Relaxed surfaces of SrBe3O4 (P-62c)

Miller indices refer to the conventional cell with roughly a = 4.6 Å, c = 8.9 Å. A slab's termination, or an adsorbate's site, needn't be the most stable one. Unless it was free, the lattice is the bulk crystal's, which may come from another functional.

A (10-11) slab with NH3 added as an adsorbate (Be48H3NO64Sr16), relaxed in r2SCAN with the first 68 atoms held:
132
Lattice="9.174 0 0 0 19.5243 0 0 0 22.6574" pbc="T T F"
O 1.535 3.999 6.385
O 6.122 3.999 6.385
Be 0.167 4.028 6.732
Be 4.754 4.028 6.732
Sr 2.196 1.54 6.839
Sr 6.783 1.54 6.839
Sr 4.531 11.244 6.92
Sr 9.118 11.244 6.92
O 3.948 8.968 7.16
O 8.535 8.968 7.16
O 1.642 18.795 7.204
O 6.229 18.795 7.204
Be 2.517 9.211 7.611
Be 7.104 9.211 7.611
O 1.368 13.232 7.605
O 5.955 13.232 7.605
Be 0.207 19.035 7.639
Be 4.794 19.035 7.639
O 3.74 3.593 7.673
O 8.327 3.593 7.673
O 4.39 1.015 7.806
O 8.977 1.015 7.806
Be 2.228 4.198 7.886
Be 6.815 4.198 7.886
O 2.155 10.716 7.859
O 6.742 10.716 7.859
Be 0.083 8.129 8.212
Be 4.67 8.129 8.212
Be 0.139 13.854 8.226
Be 4.726 13.854 8.226
Be 2.389 17.964 8.238
Be 6.976 17.964 8.238
O 1.623 8.161 8.293
O 6.21 8.161 8.293
O 3.931 17.962 8.327
O 8.518 17.962 8.327
Be 2.156 12.206 8.528
Be 6.743 12.206 8.528
Be 4.485 2.384 8.637
Be 9.072 2.384 8.637
O 1.436 2.888 8.821
O 6.023 2.888 8.821
O 2.168 5.459 8.785
O 6.755 5.459 8.785
O 3.722 12.711 8.81
O 8.309 12.711 8.81
O 4.562 15.244 8.767
O 9.149 15.244 8.767
Be 2.325 6.989 9.211
Be 6.912 6.989 9.211
Be 0.079 16.787 9.214
Be 4.666 16.787 9.214
O 3.902 7.472 9.397
O 8.489 7.472 9.397
O 1.632 17.28 9.416
O 6.219 17.28 9.416
Sr 2.317 14.878 9.627
Sr 6.904 14.878 9.627
Sr 4.509 5.07 9.765
Sr 9.096 5.07 9.765
O 3.732 2.443 10.09
O 8.319 2.443 10.09
Be 2.195 2.459 10.071
Be 6.782 2.459 10.071
O 1.439 12.232 10.067
Be 4.488 12.216 10.086
O 6.026 12.232 10.067
Be 9.075 12.216 10.086
Sr 2.223 9.631 10.389
Sr 6.779 9.616 10.395
Sr 0.029 19.314 10.527
Sr 4.616 19.313 10.53
O 3.928 16.922 10.744
O 8.514 16.922 10.742
O 1.604 7.196 10.763
O 6.189 7.197 10.76
Be 0.025 7.696 10.932
Be 4.612 7.692 10.943
Be 2.376 17.412 10.947
Be 6.962 17.408 10.947
O 1.429 1.972 11.349
O 6.015 1.968 11.349
O 3.728 11.781 11.318
O 8.314 11.781 11.34
O 4.454 9.211 11.368
O 9.045 9.216 11.367
O 2.275 18.964 11.389
O 6.863 18.96 11.394
Be 6.765 12.291 11.529
Be 4.451 2.471 11.627
Be 9.044 2.476 11.624
Be 2.187 12.254 11.553
O 1.639 16.247 11.835
O 6.227 16.235 11.83
Be 2.435 0.829 11.933
Be 7.025 0.827 11.93
O 3.91 6.512 11.87
O 8.498 6.535 11.876
Be 2.375 6.555 11.946
Be 0.097 16.23 11.919
Be 4.684 16.223 11.922
Be 6.957 6.559 11.951
Be 9.131 10.509 12.22
O 4.46 3.969 12.29
O 9.07 3.984 12.289
Be 4.47 10.482 12.286
O 2.089 13.665 12.337
O 6.675 13.65 12.361
Be 4.819 5.473 12.546
O 1.462 11.072 12.477
O 6.024 11.077 12.479
Be 7.081 15.15 12.523
Be 2.502 15.16 12.515
O 3.655 1.463 12.563
O 8.247 1.466 12.557
Be 0.225 5.496 12.555
O 8.523 15.394 12.946
O 6.242 5.723 13.014
O 3.937 15.396 12.953
O 1.637 5.79 13.058
Sr 6.835 3.443 13.223
Sr 2.247 3.462 13.217
Sr 4.439 13.085 13.323
Sr 9.098 13.128 13.309
Be 7.037 10.637 13.407
Be 2.345 10.367 13.524
O 3.769 10.681 13.721
O 8.404 10.627 13.779
H 1.455 8.21 13.855
N 1.487 9.101 14.351
H 0.513 9.44 14.416
H 1.856 8.899 15.273

A (10-11) slab with NH3 added as an adsorbate (Be48H3NO64Sr16), relaxed in HSE06+D4 with the first 68 atoms held:
132
Lattice="9.174 0 0 0 19.5243 0 0 0 22.6574" pbc="T T F"
O 1.535 3.999 6.385
O 6.122 3.999 6.385
Be 0.167 4.028 6.732
Be 4.754 4.028 6.732
Sr 2.196 1.54 6.839
Sr 6.783 1.54 6.839
Sr 4.531 11.244 6.92
Sr 9.118 11.244 6.92
O 3.948 8.968 7.16
O 8.535 8.968 7.16
O 1.642 18.795 7.204
O 6.229 18.795 7.204
Be 2.517 9.211 7.611
Be 7.104 9.211 7.611
O 1.368 13.232 7.605
O 5.955 13.232 7.605
Be 0.207 19.035 7.639
Be 4.794 19.035 7.639
O 3.74 3.593 7.673
O 8.327 3.593 7.673
O 4.39 1.015 7.806
O 8.977 1.015 7.806
Be 2.228 4.198 7.886
Be 6.815 4.198 7.886
O 2.155 10.716 7.859
O 6.742 10.716 7.859
Be 0.083 8.129 8.212
Be 4.67 8.129 8.212
Be 0.139 13.854 8.226
Be 4.726 13.854 8.226
Be 2.389 17.964 8.238
Be 6.976 17.964 8.238
O 1.623 8.161 8.293
O 6.21 8.161 8.293
O 3.931 17.962 8.327
O 8.518 17.962 8.327
Be 2.156 12.206 8.528
Be 6.743 12.206 8.528
Be 4.485 2.384 8.637
Be 9.072 2.384 8.637
O 1.436 2.888 8.821
O 6.023 2.888 8.821
O 2.168 5.459 8.785
O 6.755 5.459 8.785
O 3.722 12.711 8.81
O 8.309 12.711 8.81
O 4.562 15.244 8.767
O 9.149 15.244 8.767
Be 2.325 6.989 9.211
Be 6.912 6.989 9.211
Be 0.079 16.787 9.214
Be 4.666 16.787 9.214
O 3.902 7.472 9.397
O 8.489 7.472 9.397
O 1.632 17.28 9.416
O 6.219 17.28 9.416
Sr 2.317 14.878 9.627
Sr 6.904 14.878 9.627
Sr 4.509 5.07 9.765
Sr 9.096 5.07 9.765
O 3.732 2.443 10.09
O 8.319 2.443 10.09
Be 2.195 2.459 10.071
Be 6.782 2.459 10.071
O 1.439 12.232 10.067
Be 4.488 12.216 10.086
O 6.026 12.232 10.067
Be 9.075 12.216 10.086
Sr 2.22 9.624 10.382
Sr 6.776 9.609 10.388
Sr 0.031 19.304 10.528
Sr 4.618 19.304 10.531
O 3.931 16.927 10.737
O 8.517 16.928 10.734
O 1.605 7.202 10.754
O 6.192 7.205 10.752
Be 0.026 7.699 10.919
Be 4.612 7.694 10.929
Be 2.378 17.412 10.934
Be 6.965 17.409 10.935
O 1.429 1.967 11.337
O 6.015 1.963 11.336
O 4.451 9.211 11.349
O 9.046 9.22 11.338
O 3.728 11.778 11.306
O 8.313 11.779 11.329
O 2.278 18.966 11.37
O 6.867 18.962 11.376
Be 2.19 12.249 11.536
Be 6.766 12.287 11.514
Be 4.452 2.468 11.609
Be 9.046 2.474 11.605
O 1.642 16.239 11.817
O 6.231 16.228 11.814
Be 2.438 0.829 11.91
Be 7.028 0.828 11.908
O 3.912 6.508 11.852
O 8.501 6.535 11.861
Be 2.379 6.552 11.921
Be 6.963 6.56 11.929
Be 0.102 16.222 11.894
Be 4.689 16.217 11.901
Be 9.135 10.506 12.194
O 4.465 3.968 12.266
O 9.077 3.985 12.262
Be 4.47 10.479 12.263
O 6.675 13.643 12.344
O 2.09 13.658 12.319
O 1.464 11.068 12.449
O 3.652 1.466 12.543
O 8.244 1.47 12.537
Be 0.23 5.494 12.528
Be 4.823 5.47 12.518
O 6.026 11.07 12.458
Be 7.083 15.139 12.497
Be 2.503 15.15 12.489
O 3.939 15.377 12.911
O 8.527 15.373 12.901
O 6.246 5.715 12.976
O 1.642 5.78 13.021
Sr 6.844 3.449 13.179
Sr 2.255 3.467 13.174
Sr 4.437 13.079 13.287
Sr 9.101 13.124 13.27
Be 7.051 10.639 13.369
Be 2.35 10.37 13.49
O 8.412 10.617 13.744
O 3.769 10.684 13.693
H 1.493 8.205 13.818
N 1.496 9.1 14.305
H 0.518 9.429 14.346
H 1.852 8.918 15.234
